Relaxed surfaces of BiSe3CaY3 (Pm-3m)

Miller indices refer to the conventional cell with roughly a = 5.9 Å. A slab's termination, or an adsorbate's site, needn't be the most stable one. Unless it was free, the lattice is the bulk crystal's, which may come from another functional.

A (100) slab (3 Bi, 3 Ca, 9 Se and 9 Y atoms), relaxed in r2SCAN+rVV10 with the first 8 atoms held:
24
Lattice="5.941 0 0 0 5.941 0 0 0 30.1524" pbc="T T F"
Bi 0 0 13.591
Y 2.97 0 13.591
Y 0 2.97 13.591
Se 2.97 2.97 13.591
Y 0 0 16.561
Se 2.97 0 16.561
Se 0 2.97 16.561
Ca 2.97 2.97 16.561
Bi 0 0 7.154
Se 2.97 2.97 7.769
Y 2.97 0 7.927
Y 0 2.97 7.927
Y 0 0 10.483
Se 2.97 0 10.713
Se 0 2.97 10.713
Ca 2.97 2.97 10.668
Bi 0 0 19.52
Se 2.97 2.97 19.498
Y 2.97 0 19.563
Y 0 2.97 19.563
Y 0 0 22.425
Ca 2.97 2.97 22.363
Se 2.97 0 22.584
Se 0 2.97 22.584
